Relaxed structures from a DFT study of interstitial H near the interface of nitrided SiO2 on 4H-SiC(11-20)

They can include metastable forms and reference structures, such as a clean host or a free molecule. Learned potentials proposed many of the starting structures, and made any amorphous part.

A periodic cell (C68H5N12O60Si107, charge -1), relaxed in r2SCAN:
252
Lattice="10.6618 0 0 0 10.0772 0 0.2082 1.0451 27.3764" pbc="T T T"
Si 2.623 0.193 0.6
C 2.711 2.145 0.564
Si 0.939 2.895 0.644
Si 8.015 0.397 0.738
Si 9.919 5.39 0.698
Si 6.158 7.85 0.703
C 6.295 9.714 0.703
Si 6.275 2.835 0.761
N 6.275 4.549 0.822
N 4.548 7.137 0.802
Si 0.917 7.849 0.775
N 7.862 2.134 0.91
N 0.85 4.654 0.851
Si 4.657 5.318 0.889
N 9.991 7.145 0.897
N 0.994 9.616 0.852
C 0.033 2.138 2.14
C 8.898 4.683 2.13
C 7.194 7.198 2.144
C 3.603 9.683 2.131
Si 0.068 0.25 2.174
Si 5.365 0.279 2.204
C 5.343 2.154 2.248
Si 3.569 2.75 2.206
Si 8.899 2.796 2.176
C 3.529 4.614 2.228
Si 1.805 5.273 2.2
Si 7.057 5.299 2.203
C 1.859 7.161 2.217
Si 3.632 7.78 2.18
Si 8.961 7.805 2.178
C 8.962 9.704 2.163
H 5.407 5.862 2.277
Si 2.71 0.23 3.715
Si 8.065 0.253 3.733
C 2.684 2.122 3.737
Si 0.912 2.765 3.723
Si 4.543 5.301 3.68
Si 9.799 5.286 3.718
Si 0.945 7.797 3.75
Si 6.286 7.808 3.725
C 0.93 9.692 3.745
C 6.279 9.701 3.735
C 8.064 2.147 3.754
Si 6.272 2.759 3.774
C 6.308 4.612 3.819
C 0.916 4.655 3.752
C 4.497 7.206 3.765
C 9.817 7.189 3.75
Si 0.053 0.246 5.282
Si 5.383 0.244 5.274
C 0.045 2.139 5.282
C 5.371 2.13 5.3
Si 3.597 2.775 5.269
Si 8.934 2.769 5.287
C 3.61 4.658 5.274
C 8.941 4.656 5.287
Si 1.834 5.277 5.274
Si 7.164 5.274 5.301
C 1.83 7.178 5.289
C 7.166 7.177 5.279
Si 3.608 7.806 5.282
Si 8.938 7.802 5.282
C 3.603 9.694 5.272
C 8.938 9.692 5.283
C 2.712 2.144 6.825
C 8.042 2.143 6.834
Si 0.937 2.766 6.815
Si 6.262 2.768 6.822
C 0.941 4.653 6.827
C 6.268 4.655 6.844
Si 4.488 5.281 6.807
Si 9.831 5.285 6.814
C 4.496 7.18 6.828
C 9.83 7.18 6.826
Si 0.944 7.802 6.817
Si 6.273 7.801 6.808
C 0.941 9.692 6.832
C 6.271 9.69 6.818
Si 2.716 10.328 6.812
Si 8.047 10.325 6.816
Si 5.382 10.326 8.347
C 5.375 2.142 8.363
C 10.709 2.14 8.363
Si 3.599 2.768 8.361
Si 8.932 2.765 8.365
C 3.604 4.656 8.365
C 8.935 4.653 8.363
Si 1.829 5.283 8.354
Si 7.158 5.287 8.361
C 1.834 7.179 8.357
C 7.165 7.18 8.352
Si 3.611 7.804 8.358
Si 8.941 7.803 8.352
C 3.604 9.695 8.363
C 8.939 9.693 8.363
Si 10.715 10.323 8.368
C 2.708 2.142 9.917
C 8.039 2.142 9.915
Si 0.928 2.76 9.901
Si 6.261 2.769 9.89
C 0.936 4.649 9.9
C 6.27 4.658 9.906
Si 4.495 5.287 9.892
Si 9.821 5.28 9.896
C 4.506 7.185 9.906
C 9.836 7.176 9.892
Si 0.953 7.8 9.888
Si 6.283 7.806 9.882
C 0.943 9.69 9.926
C 6.274 9.694 9.885
Si 2.72 10.323 9.906
Si 8.052 10.324 9.897
C 10.701 2.135 11.445
C 5.378 2.154 11.428
C 8.921 4.647 11.449
C 3.616 4.664 11.438
Si 1.83 5.273 11.426
Si 7.148 5.292 11.436
C 1.846 7.181 11.418
C 7.175 7.189 11.419
Si 3.628 7.805 11.445
Si 8.962 7.805 11.423
C 8.937 9.697 11.445
Si 5.396 10.329 11.411
Si 3.589 2.771 11.454
Si 8.917 2.752 11.46
C 3.608 9.702 11.459
Si 10.715 10.315 11.473
C 8.016 2.132 13.045
C 2.663 2.15 13.043
Si 0.887 2.727 13.009
Si 6.247 2.776 12.98
C 0.928 4.631 12.978
C 6.263 4.667 13.02
Si 4.478 5.295 12.995
Si 9.842 5.289 12.956
C 4.551 7.178 13.018
C 9.886 7.176 12.96
Si 0.994 7.794 12.971
Si 6.317 7.803 12.974
C 6.291 9.698 12.955
Si 2.704 10.342 13.004
Si 8.068 10.304 13.009
C 0.949 9.683 13.082
N 2.011 7.112 14.243
N 10.573 2.011 14.33
N 5.222 2.148 14.264
N 3.49 4.632 14.316
N 7.32 7.145 14.279
Si 1.879 5.376 14.409
Si 8.935 7.822 14.436
N 9.008 9.585 14.353
Si 5.345 10.461 14.371
Si 8.988 2.771 14.537
Si 3.639 2.879 14.468
C 8.995 4.674 14.547
Si 7.238 5.385 14.463
Si 3.587 7.827 14.479
C 3.648 9.692 14.485
Si 10.597 10.336 14.565
H 3.138 10.048 15.39
O 6.344 10.118 15.586
O 0.916 5.16 15.731
H 8.411 2.279 15.808
O 6.461 4.934 15.811
O 9.641 7.116 15.751
Si 9.976 5.504 15.914
O 4.176 7.327 15.912
O 3.14 2.528 16
O 0.437 9.911 16.089
O 4.152 4.688 17.132
Si 5.736 5.053 17.23
Si 6.394 10.019 17.166
Si 3.331 3.326 17.415
O 9.535 5.057 17.408
Si 4.635 7.599 17.434
O 5.137 9.122 17.633
O 7.775 9.341 17.592
Si 0.532 9.979 17.721
O 6.41 1.416 17.777
O 5.838 6.568 17.77
O 0.401 1.448 18.146
O 1.899 3.586 18.088
O 6.403 4.002 18.253
O 1.955 9.433 18.266
O 4.217 2.506 18.508
O 3.427 7.338 18.474
O 10.078 9.152 18.576
Si 5.825 2.567 18.718
Si 0.949 2.672 19.03
Si 9.869 5.029 18.988
Si 8.524 9.286 19.016
O 0.429 6.053 19.312
Si 2.743 8.513 19.348
O 10.319 3.545 19.448
O 7.881 8.026 19.795
O 8.611 5.497 19.903
O 8.263 10.594 19.946
O 3.935 9.326 20.067
O 6.301 2.332 20.226
O 1.821 2.184 20.294
O 1.78 7.912 20.504
Si 0.652 6.791 20.743
Si 8.423 6.867 20.773
Si 7.203 1.208 20.97
O 9.892 7.411 21.225
Si 4.557 9.786 21.485
O 6.144 10.147 21.453
O 3.756 1.058 21.841
Si 2.362 1.858 21.771
O 1.024 5.71 21.894
O 7.453 6.625 22.028
O 8.05 1.968 22.123
O 1.189 0.992 22.483
O 4.299 8.588 22.534
O 2.668 3.187 22.645
O 9.672 4.12 22.631
O 6.995 4.222 22.938
Si 8.321 3.284 23.045
Si 10.828 5.158 23.164
Si 6.83 5.801 23.298
O 5.293 6.312 23.544
Si 4.932 7.888 23.849
O 10.159 6.372 23.96
O 6.386 8.537 24.052
Si 1.04 10.858 24.086
Si 2.326 3.419 24.218
O 1.186 4.547 24.242
O 10.147 10.741 24.435
O 1.925 9.6 24.524
O 8.591 2.798 24.571
O 7.683 5.99 24.664
O 1.668 2.076 24.829
O 8.88 8.27 25.025
O 7.565 10.536 24.971
O 3.593 3.815 25.109
Si 9.089 6.671 25.12
O 3.997 8.226 25.13
Si 8.897 1.338 25.195
Si 7.427 8.951 25.193
Si 2.852 9.179 25.791
O 9.532 6.136 26.574
O 6.917 8.435 26.621
O 3.378 10.515 26.609
Si 4.051 4.044 26.651
O 9.16 1.294 26.778
O 5.579 3.437 26.825
H 0.4 3.618 26.789
O 1.859 8.383 26.785
O 4.157 5.652 26.909
H 5.969 1.048 27.194

A periodic cell (C68H5N12O60Si107, charge +1), relaxed in r2SCAN:
252
Lattice="10.6618 0 0 0 10.0772 0 0.2082 1.0451 27.3764" pbc="T T T"
C 2.727 2.139 0.544
Si 2.635 0.172 0.583
Si 0.945 2.889 0.623
Si 8.048 0.373 0.713
Si 6.28 2.721 0.739
Si 4.454 5.36 0.721
Si 9.959 5.399 0.668
Si 6.199 7.824 0.701
C 6.314 9.692 0.695
N 0.879 4.653 0.846
Si 0.941 7.852 0.766
N 1.01 9.613 0.847
N 7.877 2.135 0.884
N 4.605 7.068 0.893
N 10.014 7.146 0.894
N 6.115 4.544 1.038
H 5.627 4.226 1.892
C 0.047 2.136 2.125
C 8.95 4.673 2.118
C 7.209 7.192 2.149
C 3.617 9.671 2.123
Si 0.086 0.246 2.171
Si 5.377 0.249 2.204
C 5.349 2.139 2.231
Si 3.566 2.738 2.186
Si 8.922 2.777 2.174
C 3.57 4.656 2.201
Si 1.798 5.284 2.212
C 1.87 7.163 2.223
Si 3.631 7.777 2.219
Si 8.997 7.813 2.181
C 8.973 9.705 2.158
Si 7.24 5.342 2.264
Si 2.72 0.228 3.716
Si 8.077 0.251 3.738
C 2.697 2.13 3.718
C 8.071 2.156 3.741
Si 0.918 2.759 3.725
Si 9.832 5.293 3.741
C 9.831 7.191 3.749
Si 6.298 7.814 3.746
C 0.941 9.697 3.739
C 6.29 9.699 3.728
Si 6.285 2.758 3.774
C 0.936 4.651 3.751
C 6.29 4.672 3.758
Si 4.483 5.303 3.774
C 4.517 7.192 3.762
Si 0.958 7.806 3.762
Si 0.063 0.247 5.289
Si 5.395 0.246 5.28
C 0.053 2.141 5.272
C 5.383 2.143 5.283
Si 3.601 2.76 5.277
Si 8.943 2.768 5.294
C 3.605 4.651 5.285
C 8.939 4.658 5.273
Si 1.825 5.284 5.295
Si 7.167 5.292 5.311
C 1.842 7.18 5.288
C 7.175 7.185 5.276
Si 3.618 7.81 5.3
Si 8.952 7.809 5.293
C 3.615 9.697 5.262
C 8.947 9.697 5.276
C 2.719 2.143 6.815
C 8.05 2.145 6.824
Si 0.942 2.765 6.823
Si 6.273 2.768 6.831
C 0.943 4.654 6.824
C 6.273 4.657 6.828
Si 4.496 5.287 6.834
Si 9.832 5.289 6.827
C 4.504 7.183 6.827
C 9.836 7.182 6.821
Si 0.951 7.806 6.83
Si 6.28 7.809 6.823
C 0.949 9.694 6.826
C 6.279 9.696 6.812
Si 2.723 10.326 6.821
Si 8.057 10.328 6.825
C 7.172 7.183 8.347
C 5.382 2.145 8.353
C 10.716 2.141 8.357
Si 3.606 2.767 8.37
Si 8.939 2.766 8.373
C 3.607 4.656 8.36
C 8.94 4.654 8.358
Si 1.831 5.286 8.368
Si 7.166 5.29 8.37
C 1.84 7.181 8.354
Si 3.615 7.808 8.372
Si 8.948 7.806 8.363
C 3.611 9.697 8.358
C 8.946 9.695 8.358
Si 5.389 10.328 8.357
Si 10.722 10.325 8.377
C 2.714 2.143 9.911
C 8.045 2.143 9.908
Si 0.934 2.761 9.909
Si 6.268 2.77 9.896
C 0.94 4.65 9.897
C 6.274 4.659 9.898
Si 4.5 5.289 9.903
Si 9.825 5.282 9.906
C 4.511 7.186 9.903
C 9.84 7.178 9.889
Si 0.956 7.802 9.898
Si 6.287 7.809 9.891
C 0.949 9.692 9.922
C 6.28 9.696 9.88
Si 2.724 10.324 9.914
Si 8.058 10.326 9.905
C 10.706 2.136 11.441
C 5.384 2.155 11.422
C 8.925 4.647 11.446
C 3.62 4.664 11.435
Si 1.834 5.274 11.435
Si 7.152 5.293 11.443
C 1.851 7.181 11.415
C 7.179 7.189 11.415
Si 8.966 7.806 11.43
C 8.942 9.698 11.441
Si 5.4 10.33 11.418
Si 3.594 2.772 11.461
Si 8.922 2.753 11.467
Si 3.631 7.806 11.454
C 3.613 9.703 11.455
Si 10.72 10.316 11.48
C 8.022 2.133 13.041
C 2.669 2.151 13.038
Si 0.893 2.728 13.015
Si 6.253 2.778 12.984
C 0.932 4.632 12.977
C 6.267 4.667 13.016
Si 4.483 5.297 13.001
Si 9.845 5.29 12.963
C 4.554 7.179 13.014
C 9.889 7.177 12.958
Si 0.996 7.795 12.976
Si 6.32 7.804 12.979
C 6.295 9.699 12.953
Si 2.707 10.344 13.009
Si 8.071 10.305 13.015
C 0.953 9.683 13.077
N 2.015 7.111 14.238
N 10.576 2.009 14.325
N 5.226 2.148 14.256
N 3.492 4.631 14.312
N 7.324 7.144 14.275
N 9.011 9.585 14.348
Si 1.883 5.377 14.415
Si 8.937 7.823 14.441
Si 5.35 10.462 14.377
Si 8.993 2.771 14.542
Si 3.645 2.879 14.473
C 8.998 4.674 14.547
Si 7.241 5.385 14.47
Si 3.59 7.827 14.483
C 3.652 9.693 14.484
Si 10.601 10.333 14.567
H 3.142 10.048 15.39
O 6.353 10.119 15.584
O 0.918 5.159 15.731
O 9.645 7.115 15.749
H 8.41 2.273 15.807
O 6.457 4.932 15.809
Si 9.978 5.505 15.921
O 4.184 7.317 15.904
O 3.145 2.522 15.998
O 0.445 9.89 16.077
O 4.152 4.68 17.129
Si 5.735 5.048 17.233
Si 6.392 10.012 17.167
Si 3.333 3.319 17.418
O 9.533 5.056 17.411
Si 4.634 7.593 17.43
O 5.128 9.12 17.621
O 7.768 9.323 17.593
Si 0.526 9.967 17.713
O 6.414 1.407 17.782
O 5.837 6.564 17.771
O 0.371 1.442 18.108
O 1.894 3.572 18.079
O 6.407 3.997 18.253
O 1.951 9.441 18.27
O 4.219 2.501 18.513
O 3.416 7.333 18.459
O 10.078 9.136 18.569
Si 5.828 2.563 18.718
Si 0.932 2.652 19
Si 9.867 5.016 18.991
Si 8.524 9.272 19.011
O 0.427 6.04 19.317
Si 2.739 8.506 19.337
O 10.316 3.532 19.447
O 7.886 8.016 19.804
O 8.613 5.481 19.919
O 8.265 10.58 19.946
O 3.941 9.309 20.061
O 6.304 2.325 20.229
O 1.802 2.126 20.256
O 1.783 7.907 20.503
Si 0.658 6.784 20.739
Si 8.432 6.858 20.774
Si 7.204 1.196 20.96
O 9.898 7.393 21.244
Si 4.559 9.775 21.469
O 6.143 10.14 21.462
Si 2.34 1.813 21.726
O 3.739 1.032 21.847
O 1.037 5.705 21.899
O 7.468 6.62 22.047
O 8.052 1.946 22.129
O 1.169 0.947 22.456
O 4.299 8.581 22.536
O 2.618 3.154 22.603
O 9.684 4.1 22.656
Si 8.325 3.262 23.037
O 7.003 4.207 22.954
Si 0.183 5.147 23.156
Si 6.837 5.785 23.292
O 5.301 6.297 23.564
Si 4.938 7.877 23.83
O 10.178 6.352 23.98
Si 1.012 10.826 24.047
O 6.392 8.525 24.06
Si 2.297 3.374 24.167
O 1.206 4.543 24.249
O 10.123 10.69 24.418
O 1.9 9.575 24.522
O 8.579 2.77 24.574
O 7.676 5.978 24.684
O 1.629 2.046 24.805
O 3.596 3.719 25.063
Si 9.092 6.648 25.109
O 4.015 8.219 25.138
O 8.887 8.249 25.064
O 7.552 10.508 25.06
Si 8.898 1.313 25.183
Si 7.429 8.915 25.2
Si 2.854 9.174 25.755
Si 4.032 3.983 26.581
O 9.511 6.117 26.59
O 6.898 8.355 26.63
O 3.398 10.496 26.604
O 9.201 1.298 26.773
O 5.602 3.477 26.783
H 0.41 3.627 26.765
O 4.118 5.627 26.787
O 1.91 8.368 26.803
H 5.985 11.071 27.173

A periodic cell (C68H5N12O60Si107, charge +1), relaxed in r2SCAN:
252
Lattice="10.6618 0 0 0 10.0772 0 0.2082 1.0451 27.3764" pbc="T T T"
C 2.703 2.092 0.531
Si 2.622 0.138 0.574
Si 0.92 2.858 0.609
Si 8.015 0.395 0.717
Si 9.909 5.383 0.652
Si 0.917 7.837 0.749
Si 6.201 7.813 0.706
C 6.298 9.684 0.697
Si 6.264 2.841 0.774
N 0.833 4.629 0.807
Si 4.614 5.288 0.798
N 0.993 9.594 0.841
N 7.846 2.148 0.907
N 6.204 4.596 0.923
N 4.625 7.018 0.934
N 9.996 7.129 0.892
C 0.034 2.124 2.123
C 8.93 4.665 2.122
Si 1.728 5.284 2.146
C 3.611 9.651 2.125
Si 0.07 0.233 2.164
Si 5.376 0.25 2.195
C 5.34 2.138 2.236
Si 3.559 2.641 2.15
Si 8.904 2.774 2.171
C 3.494 4.573 2.187
Si 7.178 5.292 2.199
C 1.862 7.148 2.206
C 7.204 7.174 2.154
Si 3.632 7.75 2.205
Si 8.98 7.801 2.179
C 8.958 9.7 2.154
H 3.316 4.443 3.274
Si 2.713 0.21 3.715
Si 8.074 0.252 3.734
C 2.692 2.115 3.717
C 8.06 2.155 3.747
Si 0.909 2.747 3.714
C 0.935 4.647 3.732
Si 9.816 5.286 3.726
C 9.827 7.185 3.747
Si 6.321 7.821 3.736
C 0.934 9.687 3.735
C 6.287 9.7 3.728
Si 6.266 2.753 3.764
C 6.311 4.66 3.765
C 4.523 7.204 3.775
Si 0.951 7.796 3.753
Si 4.634 5.376 3.91
Si 0.061 0.242 5.285
Si 5.397 0.241 5.28
C 0.051 2.137 5.269
C 5.384 2.138 5.289
Si 3.608 2.741 5.28
Si 8.939 2.762 5.293
C 3.618 4.652 5.292
C 8.949 4.652 5.275
Si 1.82 5.29 5.287
Si 7.19 5.292 5.317
C 1.841 7.18 5.284
C 7.178 7.184 5.278
Si 3.612 7.816 5.315
Si 8.955 7.808 5.292
C 3.614 9.695 5.266
C 8.945 9.694 5.276
C 2.719 2.142 6.817
C 8.051 2.143 6.828
Si 0.94 2.761 6.819
Si 6.275 2.764 6.834
C 0.949 4.651 6.818
C 6.28 4.656 6.832
Si 9.837 5.287 6.826
C 4.505 7.18 6.834
C 9.838 7.18 6.822
Si 0.95 7.805 6.83
Si 6.284 7.808 6.825
C 0.948 9.693 6.825
C 6.279 9.694 6.814
Si 2.722 10.324 6.824
Si 8.058 10.325 6.825
Si 4.505 5.287 6.859
C 7.174 7.181 8.35
C 5.383 2.143 8.356
C 10.718 2.14 8.356
Si 3.607 2.763 8.374
Si 8.941 2.763 8.375
C 3.608 4.652 8.368
C 8.945 4.652 8.358
Si 1.832 5.285 8.368
Si 7.171 5.288 8.374
C 1.841 7.179 8.354
Si 3.615 7.807 8.379
Si 8.95 7.804 8.365
C 3.612 9.696 8.36
C 8.947 9.693 8.359
Si 5.39 10.326 8.358
Si 10.722 10.323 8.378
C 2.715 2.141 9.913
C 8.047 2.142 9.91
Si 0.935 2.759 9.909
Si 6.27 2.768 9.899
C 0.942 4.648 9.896
C 6.277 4.657 9.901
Si 4.503 5.288 9.91
Si 9.828 5.281 9.908
C 4.513 7.184 9.907
C 9.842 7.176 9.89
Si 0.957 7.801 9.899
Si 6.29 7.808 9.894
C 0.95 9.69 9.922
C 6.281 9.695 9.882
Si 2.725 10.322 9.917
Si 8.059 10.324 9.906
C 10.708 2.134 11.441
C 5.385 2.153 11.424
C 8.927 4.646 11.447
C 3.622 4.662 11.438
Si 1.836 5.273 11.436
Si 7.155 5.292 11.446
C 1.852 7.18 11.416
C 7.181 7.188 11.418
Si 8.968 7.805 11.433
C 8.943 9.697 11.443
Si 5.402 10.329 11.42
Si 3.596 2.77 11.463
Si 8.924 2.752 11.469
Si 3.633 7.805 11.458
C 3.614 9.702 11.457
Si 10.721 10.314 11.482
C 2.67 2.15 13.04
C 8.023 2.131 13.042
Si 0.894 2.727 13.016
Si 6.254 2.776 12.986
C 0.934 4.63 12.977
C 6.269 4.666 13.018
Si 4.485 5.296 13.005
Si 9.847 5.288 12.964
C 4.555 7.178 13.018
C 9.89 7.176 12.959
Si 0.997 7.794 12.978
Si 6.321 7.803 12.982
C 6.296 9.698 12.954
Si 2.708 10.342 13.012
Si 8.072 10.304 13.017
C 0.953 9.682 13.078
N 2.017 7.11 14.239
N 10.577 2.009 14.325
N 5.227 2.146 14.258
N 3.494 4.63 14.313
N 7.326 7.142 14.277
N 9.013 9.584 14.348
Si 1.884 5.375 14.416
Si 8.938 7.822 14.444
Si 5.35 10.46 14.378
Si 8.994 2.77 14.543
Si 3.646 2.878 14.476
C 9 4.673 14.546
Si 7.243 5.383 14.472
Si 3.591 7.826 14.487
C 3.652 9.692 14.485
Si 10.602 10.333 14.569
H 3.143 10.047 15.392
O 6.352 10.114 15.583
O 0.919 5.157 15.73
O 9.647 7.113 15.75
H 8.412 2.272 15.808
O 6.461 4.926 15.809
Si 9.98 5.502 15.921
O 4.184 7.317 15.909
O 3.143 2.521 15.998
O 0.445 9.892 16.078
O 4.155 4.678 17.127
Si 5.739 5.044 17.234
Si 6.396 10.01 17.167
Si 3.333 3.319 17.418
O 9.532 5.048 17.407
Si 4.64 7.589 17.435
O 5.136 9.115 17.626
O 7.777 9.327 17.584
Si 0.532 9.963 17.715
O 6.413 1.407 17.776
O 5.844 6.56 17.767
O 0.391 1.436 18.119
O 1.895 3.575 18.079
O 6.407 3.992 18.254
O 1.956 9.423 18.26
O 4.218 2.498 18.511
O 3.427 7.324 18.467
O 10.081 9.134 18.569
Si 5.827 2.558 18.717
Si 0.939 2.655 19.007
Si 9.864 5.009 18.988
Si 8.527 9.269 19.006
O 0.424 6.033 19.314
Si 2.739 8.497 19.339
O 10.313 3.525 19.443
O 7.886 8.009 19.788
O 8.607 5.474 19.908
O 8.263 10.574 19.943
O 3.932 9.311 20.061
O 6.3 2.315 20.228
O 1.812 2.15 20.269
O 1.778 7.899 20.501
Si 0.652 6.777 20.738
Si 8.424 6.851 20.762
Si 7.201 1.186 20.96
O 9.89 7.384 21.237
Si 4.553 9.773 21.471
O 6.14 10.129 21.458
Si 2.352 1.832 21.739
O 3.744 1.036 21.847
O 1.031 5.698 21.898
O 7.448 6.616 22.023
O 8.047 1.937 22.127
O 1.173 0.979 22.47
O 4.283 8.582 22.535
O 2.65 3.168 22.617
O 9.666 4.103 22.634
O 6.987 4.2 22.929
Si 8.313 3.262 23.026
Si 10.829 5.139 23.15
Si 6.82 5.778 23.269
O 5.286 6.291 23.541
Si 4.924 7.866 23.824
O 10.167 6.347 23.973
O 6.37 8.527 24.059
Si 1.028 10.84 24.061
Si 2.31 3.388 24.179
O 1.176 4.517 24.244
O 10.142 10.72 24.446
O 1.9 9.569 24.513
O 8.574 2.782 24.565
O 7.66 5.973 24.654
O 1.682 2.041 24.822
O 8.87 8.248 25.043
O 7.556 10.515 25.028
O 3.588 3.784 25.083
Si 9.068 6.645 25.09
O 3.993 8.18 25.132
Si 8.891 1.33 25.183
Si 7.417 8.925 25.188
Si 2.838 9.14 25.747
Si 4.031 3.984 26.61
O 9.48 6.112 26.571
O 6.891 8.385 26.621
O 3.393 10.447 26.612
O 9.17 1.319 26.776
O 5.588 3.484 26.823
H 0.388 3.581 26.755
O 1.873 8.346 26.785
O 4.075 5.605 26.927
H 5.968 11.07 27.18
